Relaxed structures from a DFT study of these cases:
- Al on Ga's site near the interface of amorphous Al2O3 on amorphous InGa3Zn2O8
- Al on Ga's site with added H near the interface of amorphous Al2O3 on amorphous InGa3Zn2O8

They can include metastable forms and reference structures, such as a clean host or a free molecule. Learned potentials proposed many of the starting structures, and made any amorphous part.

A periodic cell (Al52Ga30HIn10O158Zn20, net moment 1 μB), relaxed in r2SCAN:
271
Lattice="11 0 0 0 11 0 0 0 25.3497" pbc="T T T"
Ga 8.364 3.889 0.225
O 7.863 9.371 0.229
O 0.274 9.896 0.282
In 2.514 3.899 0.437
Zn 7.564 0.328 0.721
Zn 3.596 0.67 0.682
O 5.625 7.193 0.764
Ga 9.579 9.079 0.93
Ga 5.545 5.23 0.966
Ga 3.42 7.335 1.011
O 5.784 3.184 1.211
O 8.943 5.448 1.151
O 3.686 5.466 1.158
In 10.972 6.179 1.246
O 1.502 7.719 1.197
O 8.989 2.792 1.592
O 2.984 2.283 1.679
Zn 10.935 2.858 1.685
O 3.283 10.094 1.728
O 0.357 0.973 1.763
Zn 1.43 9.703 1.903
O 8.975 10.544 2.143
O 6.267 0.342 2.185
O 0.787 4.455 2.319
O 9.855 7.784 2.326
Ga 6.028 2.087 2.624
O 6.007 5.498 2.809
Zn 8.295 6.373 2.769
O 3.912 7.81 2.786
O 7.261 7.977 3.141
Ga 10.28 0.372 3.161
Zn 8.724 3.616 3.273
Ga 5.608 7.28 3.318
Ga 2.816 2.006 3.462
Ga 3.837 9.851 3.452
In 7.28 10.004 3.478
O 0.366 9.822 3.602
O 7.273 2.44 3.943
O 4.641 2.536 3.871
Zn 4.766 4.572 3.913
O 0.944 6.71 3.873
Ga 10.699 8.059 3.961
O 2.853 0.335 4.13
Ga 1.253 4.803 4.077
O 9.997 1.86 4.276
O 8.787 5.194 4.272
Zn 2.786 7.126 4.344
O 5.407 9.747 4.395
O 1.74 2.938 4.579
O 3.095 5.198 4.675
O 8.657 10.675 4.935
O 2.936 8.91 5.045
Zn 1.587 10.344 5.132
Ga 8.302 1.516 5.221
O 5.121 7.209 5.16
H 7.456 7.056 5.519
Ga 5.491 2.453 5.569
O 5.91 4.263 5.624
O 10.026 7.99 5.641
O 0.518 4.695 5.827
Zn 10.692 2.91 5.872
Ga 4.602 8.85 5.982
O 6.644 1.135 6.114
In 7.823 5.033 6.176
Zn 4.809 5.845 6.428
O 8.749 2.861 6.503
In 2.436 3.86 6.529
Zn 10.752 6.324 6.606
O 4.046 2.439 6.735
In 9.126 9.575 6.705
O 0.532 10.29 6.69
O 4.53 10.447 6.995
O 7.087 9.163 7.213
O 0.953 2.45 7.443
Ga 6.306 10.81 7.402
O 9.21 5.695 7.504
O 1.354 7.05 7.453
O 6.304 6 7.683
Zn 1.493 0.573 7.771
O 3.628 5.087 7.751
O 4.21 8.048 7.797
Ga 0.854 8.734 7.765
O 8.848 0.252 8.098
Ga 4.435 1.927 8.451
In 8.038 2.231 8.489
O 10.117 8.818 8.467
O 6.122 1.182 8.7
Zn 2.881 6.694 8.716
Ga 3.854 9.791 8.678
In 6.174 7.826 8.786
O 3.143 0.742 8.894
O 2.016 9.55 8.884
Ga 5.452 4.828 8.973
O 7.125 3.995 9.141
Ga 0.373 2.739 9.212
Zn 8.765 5.129 9.273
O 9.657 3.224 9.545
O 5.494 9.722 9.618
O 0.249 0.877 9.717
O 4.494 3.297 9.668
O 1.61 3.961 9.829
Ga 9.582 10.951 9.808
Ga 9.507 7.91 9.931
O 4.845 6.304 9.976
O 7.779 7.335 9.989
Zn 1.909 0.047 10.368
O 10.048 6.23 10.4
Zn 6.298 0.256 10.567
O 8.203 1.019 10.577
O 2.081 6.934 10.612
Ga 3.077 3.351 10.829
O 9.806 9.483 10.991
In 0.737 5.396 11.202
O 3.008 9.801 11.301
O 2.45 1.748 11.505
In 9.16 2.607 11.681
Zn 7.868 6.315 11.742
Ga 4.454 6.364 11.781
Ga 2.201 8.293 11.883
O 3.538 4.675 12.048
O 5.315 1.032 12.057
O 0.005 3.534 12.075
O 8.207 4.463 12.144
O 6.098 6.899 12.42
Zn 3.675 0.167 12.514
O 10.289 1.048 12.807
Ga 1.063 1.548 12.773
Ga 9.869 9.124 12.849
O 3.504 7.481 12.969
O 8.524 7.845 12.97
O 0.644 8.345 12.994
O 0.671 5.657 13.304
Ga 6.192 1.867 13.403
O 1.968 0.051 13.482
Ga 6.762 8.245 13.541
O 8.037 2.113 13.623
O 5.994 3.678 13.675
Zn 4.111 4.125 13.772
Al 7.836 4.096 13.832
O 6.589 10.041 13.773
Al 0.167 4.07 13.851
O 1.383 2.786 14.037
Al 0.729 7.082 14.279
O 9.727 10.028 14.447
Ga 9.457 0.944 14.579
O 9.545 4.028 14.594
O 7.514 5.614 14.793
Al 3.769 7.516 14.807
O 4.221 5.714 15.006
O 5.534 1.365 15.116
O 5.788 7.623 15.09
O 3.41 9.317 15.086
Al 2.039 10.482 15.123
O 2.121 6.835 15.276
O 10.364 7.293 15.339
Al 6.501 10.849 15.31
O 3.326 3.44 15.516
Al 5.894 5.799 15.621
Al 8.802 6.502 15.722
Al 1.522 2.517 15.812
O 8.091 0.38 15.913
O 10.576 1.912 15.879
O 0.857 4.307 15.86
Al 2.559 5.15 15.853
O 2.343 0.956 16.038
Al 9.986 9.006 15.956
O 0.723 9.665 16.033
O 8.299 8.223 16.087
Al 4.834 2.706 16.164
Al 9.864 3.576 16.377
O 5.862 4.136 16.479
O 5.782 9.815 16.518
Al 6.63 8.222 16.738
Al 4.115 9.371 16.73
O 9.053 5.197 16.932
O 8.165 2.884 16.956
O 4.119 7.659 17.019
O 6.74 6.382 17.179
Al 7.382 4.436 17.363
Al 8.054 1.222 17.475
O 2.661 5.314 17.601
O 4.401 1.958 17.662
O 2.973 10.208 17.655
O 1.642 2.583 17.761
Al 1.22 9.638 17.763
Al 2.777 1.038 17.91
Al 2.949 6.987 18.148
O 10.275 9.135 18.096
O 10.421 3.486 18.19
O 1.489 7.973 18.231
O 6.628 0.631 18.333
Al 1.289 4.35 18.343
O 9.456 0.832 18.483
Al 0.021 1.818 18.526
O 6.94 8.554 18.465
O 0.996 0.229 18.574
O 0.22 5.747 18.591
Al 9.56 5.075 18.95
Al 7.342 6.85 18.932
Al 10.847 7.454 18.953
O 7.605 4.793 19.085
O 9.09 6.883 19.082
Al 5.229 1.575 19.213
Al 9.547 10.261 19.343
Al 6.472 10.079 19.381
O 3.489 0.956 19.67
O 4.822 9.365 19.661
O 3.549 6.808 19.779
O 6.054 2.927 20.134
O 1.981 4.252 20.069
O 6.053 6.454 20.091
O 0.569 1.912 20.242
O 8.053 10.089 20.231
Al 1.085 0.164 20.472
Al 6.239 4.714 20.528
O 5.804 0.477 20.626
Al 4.999 7.842 20.644
O 2.204 9.755 20.594
O 9.877 4.711 20.674
O 0.279 7.514 20.676
Al 3.881 10.493 20.677
Al 3.031 5.505 20.825
O 10.538 10.334 20.768
Al 1.399 3.04 21.248
O 4.46 4.617 21.399
Al 6.657 1.83 21.487
Al 0.129 5.842 21.535
Al 1.822 8.161 21.535
O 6.342 8.583 21.63
O 1.885 6.255 21.93
O 3.682 8.193 21.895
Al 7.699 9.575 21.896
O 8.338 2.349 21.974
O 7.275 4.888 22.036
Al 8.963 4.22 22.146
O 1.1 0.416 22.272
O 2.776 2.455 22.258
O 0.498 3.983 22.398
O 4.008 10.934 22.489
Al 10.719 10.185 22.589
Al 4.214 3.405 22.672
O 9.191 9.061 22.72
O 9.862 6.041 22.767
O 7.192 0.102 22.858
O 5.707 2.47 22.85
Al 2.572 0.828 23.049
O 0.91 8.838 23.04
Al 8.527 1.362 23.465
Al 6.655 5.768 23.455
O 5.08 6.389 23.47
Al 4.288 7.91 23.497
Al 5.464 10.802 23.537
Al 9.322 7.478 23.553
O 10.031 0.48 23.877
O 9.325 3.767 23.942
Al 0.091 3.967 24.075
O 7.655 7.114 24.054
O 5.453 9.143 24.164
O 4.1 3.492 24.433
O 2.956 8.016 24.648
O 2.154 0.548 24.703
Al 5.756 2.601 24.774
O 6.694 4.576 24.834
Al 1.127 8.391 24.786
O 5.169 0.87 24.907
O 7.581 1.918 24.869
O 0.97 5.168 25.002
O 10.34 7.701 24.992
O 0.564 2.594 25.086
Al 6.65 8.194 25.081
Al 0.444 0.749 25.234

A periodic cell (Al52Ga30HIn10O158Zn20, charge +1), relaxed in r2SCAN:
271
Lattice="11 0 0 0 11 0 0 0 25.3497" pbc="T T T"
Ga 8.381 3.85 0.241
O 7.872 9.362 0.21
O 0.254 9.894 0.278
In 2.502 3.864 0.421
Zn 7.54 0.295 0.723
Zn 3.607 0.663 0.674
O 5.878 7.15 0.827
Ga 5.537 5.097 0.883
Ga 9.571 9.066 0.936
Ga 3.192 7.267 1.035
O 3.701 5.469 1.091
O 5.777 3.116 1.186
O 8.908 5.417 1.209
In 10.91 6.145 1.237
O 1.395 7.72 1.224
O 9.005 2.776 1.625
O 2.976 2.272 1.683
Zn 10.954 2.84 1.726
O 0.345 0.938 1.771
O 3.276 10.108 1.761
Zn 1.403 9.861 1.905
O 6.25 0.31 2.194
O 8.95 10.517 2.161
O 0.792 4.461 2.341
O 9.804 7.767 2.344
Ga 6.034 2.062 2.634
O 6.012 5.417 2.723
Ga 5.684 7.265 2.694
O 3.927 7.772 2.714
Zn 8.324 6.359 2.868
Ga 10.239 0.368 3.186
Zn 8.71 3.631 3.295
O 7.219 7.927 3.374
Ga 2.834 2.03 3.474
Ga 3.856 9.919 3.477
In 7.265 9.999 3.522
O 0.353 9.826 3.61
O 7.277 2.42 3.95
O 4.654 2.544 3.873
Zn 4.803 4.601 3.921
O 0.95 6.725 3.874
Ga 10.693 8.067 3.954
Ga 1.282 4.831 4.097
O 2.82 0.362 4.152
O 10.009 1.871 4.29
Zn 2.789 7.164 4.278
O 8.722 5.175 4.364
O 5.393 9.867 4.459
O 1.8 3.001 4.591
O 3.162 5.288 4.704
O 8.673 10.687 4.934
O 2.977 8.913 5.017
H 6.225 7.447 5.149
Zn 1.571 10.335 5.138
Ga 8.306 1.52 5.243
O 5.266 7.308 5.222
Ga 5.485 2.449 5.582
O 5.906 4.269 5.625
O 9.995 7.982 5.621
O 0.531 4.71 5.84
Zn 10.702 2.922 5.882
Ga 4.587 8.959 6.033
O 6.656 1.158 6.156
In 7.821 4.932 6.29
Zn 4.777 5.847 6.405
O 8.773 2.845 6.532
In 2.427 3.862 6.575
Zn 10.743 6.34 6.603
In 9.115 9.56 6.704
O 0.518 10.289 6.688
O 4.048 2.46 6.754
O 4.526 10.522 7.057
O 7.049 9.156 7.154
O 0.951 2.447 7.449
O 1.355 7.07 7.439
O 9.21 5.73 7.52
Ga 6.33 10.823 7.457
O 6.293 6.045 7.626
Zn 1.488 0.562 7.798
O 3.625 5.117 7.756
O 4.193 8.098 7.803
Ga 0.845 8.743 7.778
O 8.792 0.215 8.114
Ga 4.444 1.934 8.467
In 8.042 2.218 8.523
O 10.106 8.817 8.467
O 6.127 1.2 8.741
Zn 2.874 6.726 8.717
Ga 3.85 9.828 8.738
In 6.174 7.835 8.784
O 3.141 0.773 8.935
Ga 5.442 4.853 8.938
O 1.997 9.6 8.873
O 7.131 4.03 9.001
Ga 0.369 2.748 9.222
Zn 8.788 5.143 9.294
O 9.652 3.237 9.554
O 5.531 9.739 9.61
O 0.234 0.882 9.709
O 4.507 3.326 9.664
O 1.616 3.967 9.819
Ga 9.576 10.943 9.816
Ga 9.508 7.909 9.94
O 4.862 6.323 9.96
O 7.784 7.315 9.972
Zn 1.897 0.076 10.396
O 10.063 6.238 10.417
Zn 6.313 0.263 10.597
O 8.215 1.031 10.584
O 2.087 6.952 10.599
Ga 3.086 3.359 10.825
O 9.806 9.482 10.993
In 0.758 5.404 11.208
O 3.031 9.807 11.267
O 2.454 1.761 11.51
In 9.18 2.607 11.701
Zn 7.876 6.318 11.748
Ga 4.467 6.37 11.772
Ga 2.214 8.306 11.879
O 3.542 4.689 12.04
O 5.318 1.043 12.063
O 0.02 3.541 12.075
O 8.203 4.459 12.131
O 6.107 6.908 12.412
Zn 3.688 0.165 12.514
O 10.3 1.048 12.81
Ga 1.073 1.552 12.782
Ga 9.878 9.123 12.855
O 3.514 7.489 12.958
O 8.53 7.847 12.965
O 0.657 8.351 12.988
O 0.69 5.663 13.305
Ga 6.198 1.875 13.409
O 1.979 0.042 13.467
Ga 6.77 8.249 13.54
O 8.044 2.117 13.624
O 5.998 3.685 13.671
Zn 4.114 4.13 13.766
Al 7.841 4.1 13.827
O 6.593 10.046 13.766
Al 0.181 4.077 13.856
O 1.395 2.79 14.039
Al 0.742 7.089 14.279
O 9.735 10.028 14.449
Ga 9.465 0.943 14.584
O 9.554 4.034 14.587
O 7.521 5.615 14.789
Al 3.778 7.516 14.797
O 4.228 5.715 14.999
O 5.54 1.367 15.117
O 5.794 7.624 15.085
O 3.42 9.316 15.077
Al 2.047 10.478 15.113
O 2.133 6.84 15.276
O 10.373 7.294 15.333
Al 6.507 10.85 15.306
O 3.332 3.442 15.515
Al 5.9 5.798 15.617
Al 8.812 6.5 15.717
Al 1.533 2.518 15.812
O 8.097 0.381 15.91
O 10.584 1.913 15.877
O 0.863 4.309 15.858
Al 2.568 5.153 15.853
O 2.349 0.952 16.03
Al 9.993 9.004 15.959
O 0.735 9.658 16.024
O 8.305 8.219 16.082
Al 4.839 2.708 16.162
Al 9.874 3.578 16.373
O 5.869 4.136 16.475
O 5.791 9.816 16.515
Al 6.635 8.22 16.731
Al 4.124 9.369 16.72
O 9.063 5.198 16.932
O 8.174 2.887 16.952
O 4.133 7.659 17.022
O 6.747 6.38 17.177
Al 7.389 4.438 17.356
Al 8.063 1.225 17.47
O 2.67 5.312 17.602
O 4.404 1.957 17.658
O 2.988 10.204 17.655
O 1.651 2.577 17.758
Al 1.234 9.631 17.752
Al 2.784 1.033 17.901
Al 2.962 6.985 18.149
O 10.28 9.128 18.083
O 10.43 3.482 18.188
O 1.499 7.969 18.233
O 6.635 0.638 18.331
Al 1.302 4.343 18.345
O 9.462 0.826 18.481
Al 0.029 1.811 18.521
O 6.947 8.554 18.457
O 1.006 0.218 18.568
O 0.234 5.739 18.608
Al 9.569 5.068 18.944
Al 7.351 6.852 18.925
Al 10.856 7.449 18.949
O 7.609 4.791 19.082
O 9.099 6.878 19.084
Al 5.231 1.579 19.206
Al 9.551 10.251 19.332
Al 6.48 10.083 19.359
O 3.493 0.955 19.668
O 4.843 9.358 19.686
O 3.558 6.805 19.784
O 6.045 2.935 20.134
O 2.002 4.236 20.073
O 6.07 6.46 20.1
O 0.583 1.897 20.237
O 8.054 10.074 20.225
Al 1.101 0.149 20.461
Al 6.26 4.718 20.516
O 5.81 0.482 20.625
O 2.227 9.739 20.606
O 9.882 4.694 20.669
O 0.288 7.508 20.675
Al 5.007 7.837 20.661
Al 3.894 10.501 20.671
Al 3.042 5.498 20.826
O 10.55 10.322 20.753
Al 1.412 3.02 21.246
O 4.478 4.641 21.439
Al 6.657 1.839 21.473
Al 0.14 5.825 21.511
Al 1.831 8.141 21.536
O 6.337 8.564 21.684
O 1.884 6.232 21.93
O 3.688 8.131 21.93
Al 7.705 9.556 21.885
O 8.339 2.33 21.982
O 7.287 4.871 22.03
Al 8.98 4.199 22.146
O 1.11 0.402 22.265
O 2.791 2.44 22.266
O 0.498 3.946 22.399
O 4.013 10.907 22.49
Al 10.727 10.177 22.569
Al 4.224 3.396 22.677
O 9.204 9.053 22.701
O 9.899 6.017 22.765
O 7.198 0.062 22.872
O 5.713 2.452 22.85
Al 2.58 0.808 23.048
O 0.904 8.825 23.042
Al 8.52 1.319 23.457
Al 6.674 5.739 23.451
Al 9.352 7.466 23.513
Al 4.265 7.876 23.542
Al 5.469 10.752 23.526
O 5.109 6.382 23.637
O 10.041 0.472 23.866
O 9.329 3.771 23.956
O 7.69 7.088 23.998
Al 0.092 3.966 24.072
O 5.429 9.109 24.203
O 4.12 3.477 24.445
O 2.149 0.544 24.707
O 2.911 7.993 24.682
Al 5.776 2.542 24.751
O 6.721 4.524 24.814
Al 1.077 8.396 24.789
O 5.179 0.826 24.896
O 7.598 1.884 24.875
O 0.972 5.163 25.012
O 10.315 7.689 24.991
Al 6.705 8.174 25.005
O 0.562 2.597 25.106
Al 0.427 0.752 25.213

A periodic cell (Al52Ga30HIn10O158Zn20, charge -1), relaxed in r2SCAN:
271
Lattice="11 0 0 0 11 0 0 0 25.3497" pbc="T T T"
Ga 8.36 3.909 0.221
O 7.873 9.386 0.187
O 0.287 9.89 0.264
In 2.501 3.888 0.458
O 5.544 7.16 0.616
Zn 7.568 0.335 0.723
Zn 3.602 0.671 0.697
Ga 9.582 9.074 0.918
Ga 5.537 5.237 0.986
Ga 3.453 7.323 0.998
O 8.95 5.482 1.076
O 5.808 3.201 1.224
O 3.676 5.445 1.179
O 1.515 7.707 1.179
In 10.982 6.174 1.268
O 8.967 2.806 1.587
O 0.366 0.975 1.723
O 3.011 2.279 1.695
Zn 10.91 2.849 1.675
O 3.296 10.082 1.718
Zn 1.448 9.664 1.883
O 8.982 10.54 2.116
O 6.287 0.363 2.208
O 0.807 4.424 2.299
O 9.867 7.793 2.328
Ga 6.058 2.111 2.647
Zn 8.276 6.384 2.721
O 6.01 5.563 2.813
O 3.926 7.803 2.775
O 7.193 8.02 2.867
Ga 10.307 0.353 3.113
Zn 8.774 3.576 3.322
Ga 5.618 7.34 3.438
Ga 3.831 9.811 3.448
Ga 2.869 2.011 3.486
In 7.289 9.982 3.462
O 0.384 9.815 3.573
O 0.967 6.689 3.829
O 4.679 2.575 3.89
Zn 4.781 4.615 3.916
O 7.288 2.443 3.998
Ga 10.728 8.041 3.966
O 2.905 0.329 4.127
Ga 1.246 4.778 4.066
O 10.003 1.827 4.206
O 8.924 5.221 4.155
Zn 2.808 7.096 4.352
O 5.418 9.614 4.379
O 1.724 2.885 4.585
O 3.076 5.138 4.652
O 8.648 10.606 4.938
O 2.889 8.919 5.038
Zn 1.579 10.383 5.107
Ga 8.358 1.451 5.232
O 4.905 7.169 5.185
H 7.411 7.23 5.331
Ga 5.632 2.559 5.561
O 5.993 4.376 5.593
O 10.136 7.997 5.675
O 0.551 4.673 5.826
Zn 10.74 2.877 5.869
In 7.785 5.642 5.962
Ga 4.526 8.839 6.021
O 6.667 1.14 6.117
In 2.479 3.85 6.505
Zn 4.843 5.808 6.492
O 8.93 2.618 6.551
Zn 10.795 6.28 6.639
O 4.155 2.505 6.725
In 9.077 9.512 6.722
O 0.522 10.316 6.664
O 4.51 10.457 6.992
O 7.037 9.164 7.247
O 9.211 5.627 7.432
Ga 6.292 10.827 7.385
O 1.029 2.444 7.463
O 1.38 7.053 7.456
Ga 0.847 8.74 7.705
Zn 1.51 0.557 7.765
O 3.617 5.081 7.781
O 6.29 6.044 7.782
O 4.169 8.077 7.843
O 8.804 0.168 8.16
Ga 4.455 1.958 8.443
In 8.056 2.223 8.441
O 10.122 8.75 8.437
O 6.129 1.185 8.702
Zn 2.873 6.687 8.733
Ga 3.832 9.831 8.695
In 6.13 7.868 8.845
O 1.979 9.611 8.836
O 3.163 0.774 8.91
Ga 5.475 4.834 9.027
Ga 0.378 2.737 9.196
O 7.122 3.958 9.204
Zn 8.748 5.085 9.178
O 9.661 3.215 9.54
O 0.224 0.892 9.745
O 4.494 3.304 9.696
O 5.441 9.743 9.674
Ga 9.562 10.957 9.847
O 1.591 3.97 9.854
Ga 9.496 7.907 9.92
O 4.811 6.306 10.02
O 7.747 7.435 10.049
Zn 1.88 0.062 10.359
O 9.974 6.201 10.389
Zn 6.293 0.28 10.562
O 8.191 1.019 10.62
O 2.009 6.946 10.61
Ga 3.065 3.361 10.836
O 9.837 9.472 10.995
In 0.683 5.397 11.193
O 2.961 9.804 11.293
O 2.441 1.755 11.519
In 9.141 2.62 11.666
Zn 7.886 6.312 11.72
Ga 4.464 6.351 11.822
Ga 2.182 8.285 11.884
O 5.307 1.029 12.075
O 10.983 3.536 12.085
O 3.529 4.673 12.073
O 8.198 4.464 12.169
Zn 3.656 0.171 12.492
O 6.112 6.87 12.456
O 10.28 1.055 12.819
Ga 1.053 1.55 12.78
Ga 9.869 9.12 12.852
O 3.5 7.488 12.973
O 8.537 7.831 12.994
O 0.643 8.348 13.019
O 0.648 5.66 13.307
Ga 6.188 1.86 13.416
O 1.964 0.058 13.493
O 8.03 2.114 13.645
Ga 6.774 8.229 13.553
O 5.986 3.67 13.7
Al 0.149 4.069 13.844
Zn 4.101 4.108 13.784
Al 7.828 4.089 13.848
O 6.596 10.026 13.789
O 1.371 2.794 14.048
Al 0.722 7.077 14.29
O 9.723 10.026 14.452
Ga 9.452 0.944 14.582
O 9.542 4.031 14.612
O 7.509 5.603 14.816
Al 3.765 7.514 14.812
O 4.216 5.71 15.013
O 5.533 1.355 15.133
O 5.785 7.617 15.104
O 3.406 9.312 15.098
Al 2.037 10.48 15.13
O 2.118 6.828 15.28
Al 6.501 10.839 15.321
O 10.364 7.288 15.36
O 3.323 3.433 15.529
Al 5.888 5.794 15.633
Al 8.801 6.496 15.732
Al 1.514 2.516 15.821
O 8.091 0.372 15.924
O 10.573 1.911 15.89
O 0.859 4.305 15.892
Al 2.56 5.146 15.862
O 2.337 0.955 16.046
Al 9.982 9.005 15.96
O 0.719 9.664 16.04
O 8.296 8.216 16.097
Al 4.832 2.698 16.175
Al 9.86 3.572 16.388
O 5.853 4.132 16.496
O 5.78 9.807 16.528
Al 4.113 9.366 16.743
Al 6.627 8.216 16.751
O 9.048 5.193 16.945
O 8.158 2.88 16.963
O 4.116 7.654 17.03
O 6.734 6.377 17.193
Al 7.377 4.433 17.372
Al 8.047 1.217 17.485
O 2.665 5.313 17.61
O 4.397 1.95 17.672
O 2.966 10.206 17.658
O 1.64 2.579 17.772
Al 1.216 9.636 17.771
Al 2.772 1.034 17.918
O 10.274 9.132 18.103
O 10.416 3.483 18.198
Al 2.947 6.985 18.159
O 1.487 7.97 18.236
O 6.625 0.619 18.34
Al 1.281 4.351 18.334
O 9.456 0.834 18.486
Al 0.02 1.818 18.532
O 6.941 8.546 18.477
O 0.99 0.228 18.578
O 0.212 5.747 18.58
Al 7.338 6.842 18.945
Al 9.557 5.073 18.955
Al 10.843 7.45 18.958
O 7.604 4.787 19.093
O 9.086 6.88 19.093
Al 5.227 1.559 19.221
Al 9.552 10.265 19.346
Al 6.468 10.063 19.404
O 4.808 9.355 19.646
O 3.482 0.945 19.678
O 3.545 6.807 19.79
O 6.064 2.907 20.134
O 1.967 4.259 20.067
O 6.044 6.441 20.095
O 0.566 1.911 20.249
O 8.061 10.105 20.231
Al 1.086 0.165 20.477
Al 6.231 4.698 20.532
O 5.797 0.46 20.628
Al 4.997 7.837 20.647
O 2.191 9.749 20.583
O 9.881 4.708 20.676
O 0.281 7.501 20.679
Al 3.873 10.472 20.684
Al 3.031 5.497 20.828
O 10.54 10.334 20.771
Al 1.397 3.044 21.248
O 4.451 4.579 21.372
Al 6.66 1.809 21.495
Al 0.136 5.834 21.548
Al 1.824 8.161 21.536
O 6.356 8.605 21.582
O 1.896 6.26 21.937
O 3.683 8.235 21.887
Al 7.707 9.588 21.896
O 8.341 2.348 21.961
O 7.274 4.88 22.032
Al 8.957 4.214 22.141
O 1.106 0.411 22.274
O 2.771 2.457 22.257
O 0.51 3.998 22.398
O 4.009 10.945 22.488
Al 10.72 10.182 22.593
Al 4.213 3.399 22.677
O 9.192 9.058 22.717
O 7.194 0.12 22.844
O 5.705 2.463 22.849
O 9.859 6.034 22.772
O 0.91 8.833 23.033
Al 2.576 0.833 23.05
O 5.071 6.384 23.321
Al 6.642 5.77 23.443
Al 8.543 1.39 23.469
Al 4.293 7.905 23.486
Al 5.466 10.818 23.537
Al 9.315 7.473 23.557
O 10.036 0.484 23.869
O 9.325 3.737 23.927
O 7.64 7.119 24.038
Al 0.091 3.974 24.075
O 5.463 9.149 24.132
O 4.097 3.489 24.437
O 2.958 8 24.629
O 2.17 0.554 24.702
Al 5.76 2.612 24.783
O 6.678 4.577 24.819
Al 1.132 8.374 24.777
O 5.177 0.874 24.916
O 7.578 1.921 24.865
O 0.967 5.173 25.002
O 10.34 7.702 24.986
O 0.575 2.596 25.071
Al 6.649 8.207 25.076
Al 0.458 0.746 25.224
